Relaxed structures from a DFT study of F on N's site next to P on N's site in GaN (P63mc)

They can include metastable forms and reference structures, such as a clean host or a free molecule. Learned potentials proposed many of the starting structures, and made any amorphous part.

A periodic cell (FGa78N76P), relaxed in r2SCAN:
156
Lattice="11.1433 -2.7573 5.1844 -1.5919 -8.2718 10.3687 6.3676 -5.5145 -10.3687" pbc="T T T"
N 7.954 -6.433 -8.421
Ga 6.357 -7.349 -7.793
N 9.546 -7.37 -5.876
N 12.759 -7.366 -5.835
N 6.36 -7.329 -5.846
N 4.738 -4.58 -5.834
Ga 11.142 -6.483 -5.279
Ga 6.386 -9.155 -5.187
Ga 4.774 -6.42 -5.19
Ga 7.964 -6.446 -5.247
N 11.129 -6.517 -3.351
N 7.966 -6.472 -3.308
N 6.347 -3.666 -3.292
N 6.373 -9.184 -3.232
N 9.554 -9.216 -3.239
N 12.737 -9.211 -3.238
N 15.908 -9.189 -3.24
N 4.782 -6.431 -3.232
N 3.183 -3.675 -3.225
Ga 7.972 -4.598 -2.814
Ga 4.78 -10.097 -2.585
Ga 7.958 -10.114 -2.595
Ga 11.149 -10.13 -2.599
Ga 14.33 -10.122 -2.598
Ga 9.543 -7.379 -2.625
Ga 12.721 -7.378 -2.606
Ga 15.894 -7.353 -2.598
Ga 6.378 -7.348 -2.599
Ga 4.785 -4.591 -2.598
F 11.334 -5.263 -1.142
N 9.555 -7.492 -0.662
N 6.352 -12.865 -0.61
N 11.161 -10.151 -0.644
N 4.755 -10.118 -0.633
N 7.935 -10.14 -0.639
N 14.351 -10.128 -0.646
N 3.191 -7.351 -0.633
N 6.355 -7.397 -0.642
N 12.761 -7.441 -0.641
N 4.765 -4.592 -0.641
P 8.217 -4.527 -0.605
N 3.188 -1.846 -0.614
Ga 7.945 -11.963 0.008
Ga 11.151 -11.975 -0.005
Ga 14.336 -11.953 -0.001
Ga 4.763 -11.946 0.022
Ga 9.55 -9.299 -0.005
Ga 12.766 -9.26 0.001
Ga 6.343 -9.222 0.001
Ga 4.789 -6.432 0.006
Ga 14.289 -6.409 0.005
Ga 3.172 -3.686 0.001
Ga 1.589 -0.925 -0.002
Ga 11.138 -6.738 0.059
Ga 7.975 -6.624 0.074
Ga 6.283 -3.596 0.061
N 11.148 -11.952 1.95
N 9.558 -9.203 1.946
N 1.593 -6.433 1.947
N 11.143 -6.433 1.946
N 3.18 -3.693 1.946
N 9.555 -14.706 1.955
N 4.758 -11.944 1.969
N 7.956 -11.948 1.959
N 14.331 -11.944 1.953
N 3.153 -9.194 1.967
N 6.349 -9.198 1.95
N 12.741 -9.199 1.954
N 7.959 -6.482 2.013
N 4.776 -6.44 1.958
N 6.34 -3.671 2
N 9.579 -3.634 2.093
Ga 6.354 -12.868 2.575
Ga 9.556 -12.869 2.574
Ga 12.743 -12.867 2.585
Ga 4.752 -10.104 2.596
Ga 7.949 -10.1 2.575
Ga 11.149 -10.116 2.587
Ga 14.338 -10.111 2.599
Ga 3.177 -7.352 2.597
Ga 6.351 -7.369 2.621
Ga 9.553 -7.373 2.627
Ga 12.752 -7.36 2.6
Ga 1.589 -4.597 2.598
Ga 4.764 -4.606 2.612
Ga 7.97 -4.594 2.571
Ga 11.169 -4.58 2.632
Ga 3.178 -1.851 2.554
Ga 6.381 -1.833 2.594
N 6.354 -12.858 4.526
N 9.564 -12.875 4.53
N 12.74 -12.866 4.538
N 4.736 -10.09 4.541
N 7.949 -10.08 4.516
N 11.144 -10.102 4.535
N 12.727 -7.358 4.542
N 3.185 -7.348 4.549
N 1.604 -4.565 4.545
N 7.958 -4.612 4.54
N 14.317 -15.608 4.589
N 6.361 -7.362 4.564
N 9.559 -7.36 4.561
N 4.776 -4.607 4.558
N 11.146 -4.614 4.576
Ga 4.739 -11.932 5.138
Ga 7.957 -11.919 5.082
Ga 11.165 -11.933 5.144
Ga 12.725 -14.694 5.204
Ga 14.319 -11.946 5.197
Ga 3.121 -9.185 5.192
Ga 6.345 -9.197 5.192
Ga 9.549 -9.194 5.188
Ga 12.74 -9.192 5.185
Ga 1.621 -6.398 5.191
Ga 4.775 -6.445 5.197
Ga 7.957 -6.441 5.184
Ga 11.145 -6.442 5.201
Ga 3.193 -3.676 5.18
Ga 6.376 -3.693 5.175
Ga 9.543 -3.681 5.172
N 7.99 -11.915 7.022
N 11.139 -11.935 7.109
N 3.189 -9.193 7.142
N 6.376 -9.209 7.141
N 9.559 -9.185 7.131
N 4.779 -6.452 7.145
N 1.599 -6.43 7.145
N 7.96 -6.444 7.136
N 11.146 -6.435 7.143
N 12.706 -14.692 7.157
Ga 9.544 -12.922 7.416
Ga 12.697 -12.858 7.819
Ga 1.612 -10.11 7.801
Ga 4.78 -10.116 7.775
Ga 7.979 -10.107 7.79
Ga 11.143 -10.095 7.786
Ga 3.183 -7.358 7.781
Ga 6.374 -7.368 7.781
Ga 0.008 -7.331 7.81
Ga 9.555 -7.348 7.777
N 4.753 -10.06 9.73
N 8.008 -9.967 9.725
N 11.19 -10.008 9.721
N 3.171 -7.344 9.734
N 6.374 -7.349 9.731
N 9.578 -7.288 9.723
N 12.612 -12.822 9.771
Ga 3.171 -9.171 10.372
Ga 6.38 -9.19 10.37
Ga 9.601 -9.098 10.369
Ga 10.982 -11.819 10.464
Ga 8.473 -11.712 10.541
N 6.375 -9.187 12.325
N 9.564 -9.172 12.334
N 11.187 -11.93 12.425
Ga 7.966 -10.071 13.014
